Relaxed structures from a DFT study of a Si dangling bond (backed by two Si and one O) near the interface of SiO2 on Si0.75Ge0.25(001) strained to Si

They can include metastable forms and reference structures, such as a clean host or a free molecule. Learned potentials proposed many of the starting structures, and made any amorphous part.

A reaction's end (Ge20H6O69Si113, charge -1, net moment 1 μB), relaxed in r2SCAN:
208
Lattice="10.8886 0 0 0 10.8886 0 0.5327 0.1803 30.2467" pbc="T T T"
Si 1.2 1.645 0.162
O 2.854 8.198 0.154
O 8.371 2.712 0.271
Si 4.399 4.128 0.644
Si 1.688 7.112 0.605
Si 3.996 9.284 0.667
H 2.535 0.946 0.815
Si 7.288 1.571 0.778
Si 7.492 7.358 0.789
Si 9.155 9.096 0.755
Si 9.484 3.774 0.893
Si 2.833 5.43 1.864
Si 5.7 2.777 2.043
Si 8.351 5.513 2.006
Si 0.108 8.205 1.962
Si 5.626 8.182 1.973
Si 0.155 2.563 2.124
Si 8.321 10.847 2.102
Si 2.94 10.858 2.073
Si 1.521 4.066 3.308
Si 4.216 6.79 3.278
Si 4.269 1.422 3.361
Si 7.006 4.155 3.411
Si 9.726 6.816 3.393
Si 1.45 9.564 3.353
Si 6.884 9.555 3.422
Si 9.659 1.301 3.487
Si 2.884 8.196 4.647
Si 2.896 2.774 4.708
Si 8.323 8.193 4.714
Si 8.341 2.76 4.758
Ge 0.165 5.405 4.759
Ge 5.538 5.45 4.757
Ge 5.544 10.909 4.812
Ge 0.119 10.839 4.85
Ge 1.558 6.841 6.132
Si 4.166 9.505 6.146
Ge 1.542 1.403 6.151
Ge 6.971 1.422 6.183
Si 4.202 4.079 6.169
Si 9.677 4.06 6.176
Ge 6.965 6.847 6.15
Si 9.622 9.48 6.2
Si 5.562 2.757 7.548
Si 2.882 5.443 7.545
Si 8.317 5.423 7.518
Si 5.55 8.194 7.527
Si 11.013 8.153 7.529
Si 2.857 10.871 7.532
Si 0.135 2.727 7.553
Si 8.31 10.883 7.554
Si 4.195 1.383 8.869
Si 9.651 1.373 8.917
Si 1.522 4.067 8.892
Si 6.962 4.082 8.897
Si 4.212 6.833 8.909
Si 9.657 6.793 8.877
Si 1.489 9.511 8.883
Si 6.924 9.533 8.893
Si 8.299 8.158 10.214
Si 2.886 2.736 10.266
Si 8.307 2.744 10.287
Ge 5.576 5.432 10.286
Ge 11.004 5.398 10.266
Si 2.855 8.198 10.269
Ge 5.526 10.905 10.267
Ge 10.999 10.852 10.292
Si 9.596 9.466 11.644
Ge 1.537 1.367 11.679
Ge 6.897 1.413 11.701
Si 4.22 4.062 11.691
Si 9.657 4.06 11.703
Ge 1.518 6.789 11.67
Ge 6.979 6.83 11.696
Si 4.164 9.564 11.682
Si 11.035 2.713 13.043
Si 10.932 8.097 13.001
Si 5.551 8.231 12.993
Si 8.225 10.813 12.982
Si 2.91 5.421 13.063
Si 8.334 5.423 13.092
Si 2.857 10.896 13.132
Si 5.532 2.775 13.156
Si 9.603 1.282 14.247
Si 1.414 9.424 14.309
Si 1.551 4.05 14.403
Si 4.261 6.881 14.367
Si 6.875 9.521 14.424
Si 6.973 4.127 14.497
Si 9.642 6.796 14.493
Si 4.179 1.416 14.555
Si 10.89 10.742 15.58
Si 8.368 2.642 15.697
Si 2.795 8.15 15.696
Ge 11.085 5.405 15.811
Ge 5.762 5.732 15.836
Si 8.266 8.213 15.799
Si 3.018 2.968 15.938
Ge 5.573 10.912 15.902
O 1.066 0.873 16.305
Si 10.069 3.612 16.976
Si 4.2 4.598 17.076
Si 1.805 6.567 17.121
Si 3.948 9.604 17.087
Si 9.41 9.75 17.09
Si 7.292 1.155 17.151
Si 0.804 2.002 17.436
O 2.312 2.618 17.444
Ge 6.931 7.173 17.495
O 3.021 5.6 17.654
O 8.363 10.899 17.656
H 3.022 10.524 17.807
O 5.01 3.974 18.348
H 9.644 3.976 18.34
O 1.096 7.206 18.445
O 9.987 8.966 18.418
O 6.799 2.006 18.46
Si 5.333 8.559 18.6
O 11.198 1.215 18.765
Si 6.313 3.407 19.105
O 7.541 4.475 19.155
O 9.58 6.42 19.206
Si 10.624 7.673 19.169
Si 7.996 6.032 19.383
O 5.926 9.857 19.446
O 4.755 7.535 19.761
Si 10.906 1.25 20.346
O 5.834 3.126 20.61
O 9.315 1.192 20.707
O 11.032 8.147 20.664
O 0.649 2.621 20.894
Si 5.621 10.425 20.935
O 4.629 0.807 20.992
O 7.728 6.329 20.976
O 0.685 10.793 20.975
O 3.239 2.988 21.229
Si 4.552 7.688 21.364
Si 4.697 2.36 21.454
O 1.575 4.988 21.616
Si 10.916 9.453 21.61
O 7.018 10.911 21.56
O 3.024 7.29 21.714
Si 8.574 0.269 21.828
Si 1.764 3.368 21.783
O 4.91 9.222 21.769
O 9.334 9.728 21.858
O 5.509 6.705 22.209
Si 7 6.126 22.415
Si 2.313 6.094 22.538
O 6.952 4.569 22.881
O 5.182 2.534 22.991
O 0.767 9.184 23.013
O 8.711 0.988 23.26
O 1.505 2.853 23.29
O 3.458 5.273 23.335
O 1.313 6.707 23.642
O 7.701 6.976 23.605
Si 6.168 3.509 23.835
H 1.936 3.281 24.037
Si 0.653 8.078 24.182
O 10.007 7.772 24.496
Si 8.075 1.226 24.719
O 7.173 2.57 24.677
O 5.291 4.356 24.901
Si 3.887 5.144 24.88
Si 8.574 7.231 24.946
O 7.19 10.811 25.15
O 2.683 4.269 25.531
O 1.373 8.615 25.504
O 4.044 6.599 25.55
O 9.32 1.48 25.712
O 8.726 5.825 25.748
O 7.944 8.376 25.914
O 5.432 8.848 25.96
H 2.822 10.603 26.088
Si 6.878 9.574 26.165
O 0.755 2.698 26.404
Si 4.542 7.674 26.66
Si 2.138 9.441 26.666
Si 10.144 2.249 26.865
Si 2.03 3.587 26.85
O 9.353 3.626 27.219
Si 8.986 5.211 27.23
O 3.244 8.41 27.294
O 3.168 2.643 27.487
O 5.334 4.158 27.664
O 6.924 10.207 27.659
O 5.403 6.841 27.759
O 1.07 9.958 27.765
O 1.641 4.779 27.854
O 10.217 6.051 27.896
O 5.371 1.463 28.018
O 10.297 1.166 28.062
O 7.624 5.403 28.07
Si 4.569 2.846 28.259
Si 6.04 5.462 28.345
Si 6.174 0.255 28.753
Si 0.593 5.562 28.804
Si 10.989 10.764 28.785
O 9.907 9.729 29.407
O 1.412 6.767 29.503
H 7.716 7.313 29.605
O 5.14 10.214 29.583
O 7.266 0.962 29.7
O 4.354 3.177 29.831
O 10.883 4.534 29.878
O 5.776 5.38 29.945
O 0.912 0.407 30.076

A reaction's end (Ge20H6O69Si113, charge -1, net moment 1 μB), relaxed in r2SCAN:
208
Lattice="10.8886 0 0 0 10.8886 0 0.5327 0.1803 30.2467" pbc="T T T"
O 2.828 8.209 0.141
O 8.341 2.719 0.24
Si 1.673 7.116 0.606
Si 3.948 9.326 0.64
Si 1.304 1.296 0.724
Si 4.419 4.124 0.651
Si 7.266 1.579 0.773
Si 9.453 3.785 0.848
Si 7.472 7.391 0.776
Si 9.158 9.114 0.758
Si 2.826 5.425 1.851
Si 5.592 8.215 1.948
Si 2.842 0.046 1.978
Si 8.338 5.53 1.976
Si 0.108 8.214 1.975
Si 5.699 2.781 2.063
Si 8.304 10.858 2.1
Si 0.057 2.614 2.184
Si 4.227 1.416 3.329
Si 1.517 4.076 3.318
Si 4.214 6.791 3.263
Si 7.018 4.161 3.406
Si 9.713 6.817 3.382
Si 1.486 9.561 3.351
Si 6.866 9.558 3.413
Si 9.619 1.29 3.528
Si 2.888 2.77 4.706
Ge 5.541 5.455 4.745
Si 2.882 8.179 4.653
Si 8.31 8.196 4.703
Si 8.319 2.767 4.782
Ge 0.147 5.411 4.76
Ge 0.131 10.827 4.843
Ge 5.515 10.914 4.789
Ge 1.547 6.84 6.131
Ge 6.959 6.852 6.148
Si 4.16 9.503 6.143
Ge 1.533 1.406 6.152
Ge 6.939 1.418 6.179
Si 4.198 4.084 6.158
Si 9.669 4.063 6.185
Si 9.615 9.48 6.19
Si 5.547 2.761 7.547
Si 2.875 5.444 7.538
Si 8.309 5.429 7.519
Si 5.545 8.198 7.525
Si 11.004 8.154 7.525
Si 2.85 10.872 7.528
Si 8.297 10.884 7.541
Si 11.017 2.728 7.556
Si 4.186 1.384 8.868
Si 9.638 1.374 8.909
Si 1.519 4.069 8.891
Si 6.955 4.083 8.894
Si 4.205 6.835 8.904
Si 9.651 6.796 8.878
Si 1.483 9.512 8.879
Si 6.922 9.535 8.891
Si 8.295 8.161 10.213
Si 2.881 2.737 10.265
Si 8.3 2.745 10.282
Ge 5.568 5.433 10.282
Ge 11 5.4 10.263
Si 2.849 8.2 10.265
Ge 5.522 10.907 10.263
Ge 10.989 10.852 10.285
Si 9.591 9.468 11.643
Ge 1.528 1.368 11.673
Ge 6.892 1.416 11.699
Si 4.215 4.063 11.69
Si 9.652 4.06 11.699
Ge 1.514 6.792 11.668
Ge 6.973 6.83 11.691
Si 4.159 9.565 11.678
Si 11.03 2.714 13.039
Si 10.929 8.1 13
Si 5.546 8.232 12.989
Si 8.221 10.815 12.98
Si 2.907 5.423 13.061
Si 8.329 5.424 13.088
Si 2.852 10.897 13.127
Si 5.527 2.777 13.155
Si 9.601 1.282 14.245
Si 1.412 9.426 14.308
Si 1.549 4.05 14.399
Si 4.26 6.882 14.364
Si 6.872 9.523 14.421
Si 6.971 4.128 14.494
Si 9.639 6.797 14.489
Si 4.175 1.416 14.552
Si 10.887 10.743 15.579
Si 8.366 2.644 15.694
Si 2.797 8.153 15.695
Ge 11.082 5.406 15.807
Ge 5.76 5.733 15.835
Si 8.263 8.215 15.795
Si 3.016 2.969 15.936
Ge 5.57 10.913 15.898
O 1.062 0.873 16.308
Si 10.067 3.613 16.973
Si 7.29 1.157 17.146
Si 4.199 4.598 17.075
Si 1.806 6.568 17.113
Si 3.949 9.606 17.092
Si 9.407 9.752 17.087
Si 0.802 2.005 17.436
O 2.31 2.62 17.442
Ge 6.929 7.177 17.493
O 3.019 5.601 17.65
O 8.36 10.9 17.653
H 3.022 10.526 17.808
H 9.64 3.976 18.337
O 5.006 3.975 18.35
O 1.099 7.212 18.436
O 9.985 8.968 18.417
O 6.798 2.009 18.455
Si 5.335 8.563 18.607
O 11.2 1.222 18.77
Si 6.312 3.409 19.104
O 7.539 4.478 19.154
O 9.585 6.418 19.192
Si 10.625 7.673 19.161
Si 8 6.034 19.373
O 5.933 9.855 19.46
O 4.756 7.536 19.766
Si 10.916 1.246 20.353
O 5.841 3.121 20.61
O 9.326 1.187 20.72
O 11.037 8.14 20.657
O 0.663 2.612 20.909
O 4.645 0.8 21.019
O 7.742 6.34 20.967
Si 5.636 10.416 20.954
O 0.696 10.785 20.971
O 3.253 2.979 21.246
Si 4.563 7.678 21.371
Si 4.713 2.356 21.467
O 1.586 4.977 21.638
Si 10.929 9.443 21.607
O 7.034 10.903 21.58
O 3.037 7.278 21.729
Si 8.591 0.261 21.842
Si 1.777 3.357 21.799
O 4.928 9.209 21.783
O 9.349 9.719 21.865
O 5.52 6.684 22.204
Si 7.019 6.123 22.406
Si 2.329 6.083 22.557
O 6.994 4.563 22.865
O 5.21 2.541 23.001
O 0.786 9.169 23.005
O 8.743 0.975 23.277
O 1.52 2.837 23.305
O 3.474 5.257 23.349
O 7.709 6.977 23.6
O 1.336 6.7 23.666
Si 6.21 3.514 23.831
H 1.971 3.248 24.051
Si 0.665 8.075 24.184
O 10.018 7.766 24.488
Si 8.099 1.22 24.731
O 7.213 2.575 24.677
O 5.348 4.38 24.894
Si 3.925 5.135 24.887
Si 8.583 7.232 24.94
O 7.196 10.814 25.149
O 2.756 4.221 25.55
O 1.368 8.63 25.508
O 4.051 6.593 25.556
O 9.333 1.455 25.748
O 8.732 5.827 25.747
O 7.955 8.378 25.906
O 5.44 8.849 25.954
H 2.835 10.609 26.077
Si 6.887 9.574 26.16
O 0.766 2.711 26.393
Si 4.546 7.679 26.657
Si 2.146 9.454 26.663
Si 10.164 2.254 26.877
Si 2.042 3.588 26.857
O 9.36 3.627 27.212
Si 8.978 5.208 27.227
O 3.248 8.416 27.286
O 3.126 2.638 27.581
O 5.295 4.174 27.652
O 6.934 10.205 27.655
O 1.636 4.809 27.82
O 5.407 6.852 27.76
O 1.09 9.982 27.767
O 10.194 6.049 27.919
O 5.38 1.466 27.969
O 10.354 1.209 28.104
O 7.608 5.382 28.056
Si 4.579 2.84 28.259
Si 6.027 5.465 28.339
Si 6.162 0.256 28.732
Si 0.587 5.557 28.798
Si 11.034 10.791 28.807
O 9.931 9.772 29.42
O 1.389 6.762 29.512
O 5.11 10.216 29.538
H 7.717 7.335 29.587
O 7.231 0.965 29.703
O 4.437 3.136 29.843
O 10.918 4.478 29.85
O 5.772 5.383 29.939
H 2.361 2.437 29.996
O 0.996 0.372 30.089

A reaction's end (Ge20H6O69Si113, charge -1, net moment 1 μB), relaxed in r2SCAN:
208
Lattice="10.8886 0 0 0 10.8886 0 0.5327 0.1803 30.2467" pbc="T T T"
Si 1.717 1.069 0.109
O 2.841 8.206 0.166
O 8.363 2.721 0.261
Si 1.675 7.124 0.616
Si 4.38 4.161 0.659
Si 9.133 9.097 0.745
Si 3.955 9.319 0.705
Si 7.274 1.582 0.768
H 0.923 2.32 0.837
Si 7.452 7.382 0.784
Si 9.446 3.816 0.862
Si 2.839 5.466 1.889
Si 2.793 0.033 1.991
Si 5.672 2.77 2.03
Si 8.318 5.535 1.989
Si 0.092 8.211 1.968
Si 5.605 8.21 1.984
Si 8.312 10.852 2.087
Si 0.088 2.715 2.211
Si 4.219 1.392 3.307
Si 4.238 6.793 3.303
Si 1.559 4.116 3.361
Si 7.01 4.132 3.39
Si 9.714 6.81 3.384
Si 1.485 9.531 3.359
Si 6.888 9.563 3.428
Si 9.69 1.256 3.473
Si 8.37 2.749 4.731
Si 2.915 2.757 4.711
Si 2.89 8.173 4.674
Si 8.323 8.193 4.714
Ge 5.524 0.031 4.787
Ge 0.154 5.423 4.78
Ge 5.561 5.431 4.757
Ge 0.153 10.806 4.848
Si 4.173 9.508 6.147
Ge 1.545 1.399 6.151
Ge 6.975 1.416 6.158
Si 4.214 4.071 6.17
Si 9.677 4.052 6.176
Ge 1.562 6.838 6.154
Ge 6.971 6.843 6.152
Si 9.627 9.476 6.2
Si 5.577 2.753 7.543
Si 2.888 5.432 7.549
Si 8.322 5.42 7.519
Si 5.554 8.192 7.526
Si 11.018 8.157 7.539
Si 2.863 10.872 7.534
Si 8.308 10.879 7.544
Si 0.137 2.721 7.553
Si 4.207 1.381 8.866
Si 9.65 1.368 8.912
Si 1.528 4.058 8.895
Si 6.969 4.079 8.899
Si 4.217 6.829 8.909
Si 9.664 6.788 8.88
Si 1.497 9.514 8.889
Si 6.932 9.528 8.892
Si 8.305 8.155 10.214
Si 2.897 2.728 10.267
Si 8.313 2.74 10.286
Ge 5.581 5.429 10.286
Ge 11.012 5.393 10.267
Si 2.861 8.194 10.271
Ge 5.533 10.899 10.266
Ge 11.001 10.852 10.292
Si 9.601 9.463 11.644
Ge 1.541 1.365 11.679
Ge 6.901 1.411 11.701
Si 4.225 4.059 11.693
Si 9.662 4.056 11.703
Ge 1.523 6.786 11.672
Ge 6.984 6.827 11.696
Si 4.169 9.561 11.682
Si 11.041 2.711 13.044
Si 10.938 8.095 13.001
Si 5.555 8.227 12.994
Si 8.228 10.809 12.981
Si 2.916 5.419 13.066
Si 8.338 5.42 13.092
Si 2.862 10.893 13.132
Si 5.535 2.772 13.158
Si 9.607 1.279 14.244
Si 1.421 9.42 14.311
Si 1.557 4.048 14.405
Si 4.267 6.878 14.37
Si 6.878 9.519 14.425
Si 6.977 4.125 14.497
Si 9.647 6.794 14.492
Si 4.182 1.413 14.557
Si 10.893 10.74 15.577
Si 8.372 2.64 15.695
Si 2.803 8.149 15.702
Ge 11.09 5.405 15.811
Ge 5.767 5.729 15.84
Si 8.269 8.209 15.798
Si 3.021 2.964 15.945
Ge 5.576 10.91 15.902
O 1.068 0.874 16.3
Si 10.072 3.612 16.973
Si 7.296 1.154 17.149
Si 4.204 4.594 17.081
Si 1.81 6.564 17.123
Si 3.955 9.604 17.096
Si 9.413 9.749 17.086
Si 0.801 1.999 17.433
O 2.311 2.613 17.449
Ge 6.936 7.173 17.498
O 3.025 5.597 17.657
O 8.366 10.897 17.653
H 3.027 10.525 17.811
H 9.646 3.975 18.338
O 5.014 3.972 18.354
O 1.1 7.203 18.446
O 9.989 8.962 18.413
O 6.805 2.005 18.458
Si 5.347 8.565 18.608
O 11.18 1.206 18.754
Si 6.321 3.406 19.107
O 7.548 4.474 19.154
O 9.583 6.418 19.209
Si 10.626 7.672 19.167
Si 7.999 6.031 19.386
O 5.945 9.86 19.454
O 4.774 7.54 19.772
Si 10.907 1.256 20.339
O 5.85 3.125 20.614
O 9.321 1.214 20.727
O 11.03 8.152 20.66
O 0.669 2.628 20.86
Si 5.635 10.433 20.941
O 4.635 0.809 20.988
O 7.732 6.324 20.981
O 0.684 10.799 20.969
O 3.254 2.991 21.221
Si 4.567 7.698 21.374
Si 4.708 2.36 21.453
O 1.598 4.997 21.571
Si 10.912 9.459 21.602
O 7.023 10.938 21.572
O 3.035 7.308 21.715
Si 8.581 0.286 21.843
Si 1.775 3.379 21.756
O 4.929 9.23 21.777
O 9.33 9.739 21.85
O 5.52 6.714 22.225
Si 7.01 6.128 22.424
Si 2.313 6.101 22.513
O 6.955 4.572 22.893
O 5.188 2.532 22.992
O 0.755 9.188 23.007
O 8.726 0.986 23.286
O 1.495 2.877 23.263
O 3.454 5.286 23.323
O 1.278 6.694 23.595
O 7.722 6.974 23.611
Si 6.167 3.509 23.842
H 1.92 3.305 24.015
Si 0.653 8.069 24.164
O 10.014 7.788 24.533
Si 8.069 1.222 24.738
O 7.174 2.572 24.687
O 5.279 4.355 24.899
Si 3.877 5.147 24.868
Si 8.577 7.238 24.963
O 7.171 10.808 25.143
O 2.663 4.27 25.499
O 1.432 8.585 25.458
O 4.027 6.594 25.553
O 9.292 1.458 25.766
O 8.729 5.832 25.768
O 7.929 8.38 25.923
O 5.416 8.842 25.953
H 2.81 10.606 26.109
Si 6.856 9.577 26.165
O 0.733 2.707 26.386
Si 2.131 9.424 26.649
Si 4.529 7.67 26.661
Si 2.006 3.601 26.821
Si 10.139 2.245 26.892
O 9.349 3.625 27.243
Si 8.974 5.209 27.249
O 3.236 8.408 27.304
O 3.136 2.667 27.478
O 5.313 4.156 27.683
O 0.998 9.905 27.698
O 6.883 10.228 27.65
O 1.619 4.801 27.817
O 5.394 6.839 27.756
O 10.19 6.054 27.939
O 10.347 1.181 28.104
O 5.324 1.48 28.078
O 7.606 5.393 28.078
Si 4.517 2.863 28.287
Si 6.022 5.462 28.353
Si 6.149 0.26 28.77
Si 0.59 5.56 28.805
Si 10.982 10.719 28.769
O 9.858 9.729 29.391
O 1.412 6.755 29.515
H 7.688 7.326 29.599
O 5.148 10.202 29.613
O 7.269 0.964 29.689
O 4.26 3.258 29.841
O 10.923 4.491 29.868
O 5.768 5.398 29.956
O 0.978 0.214 30.067
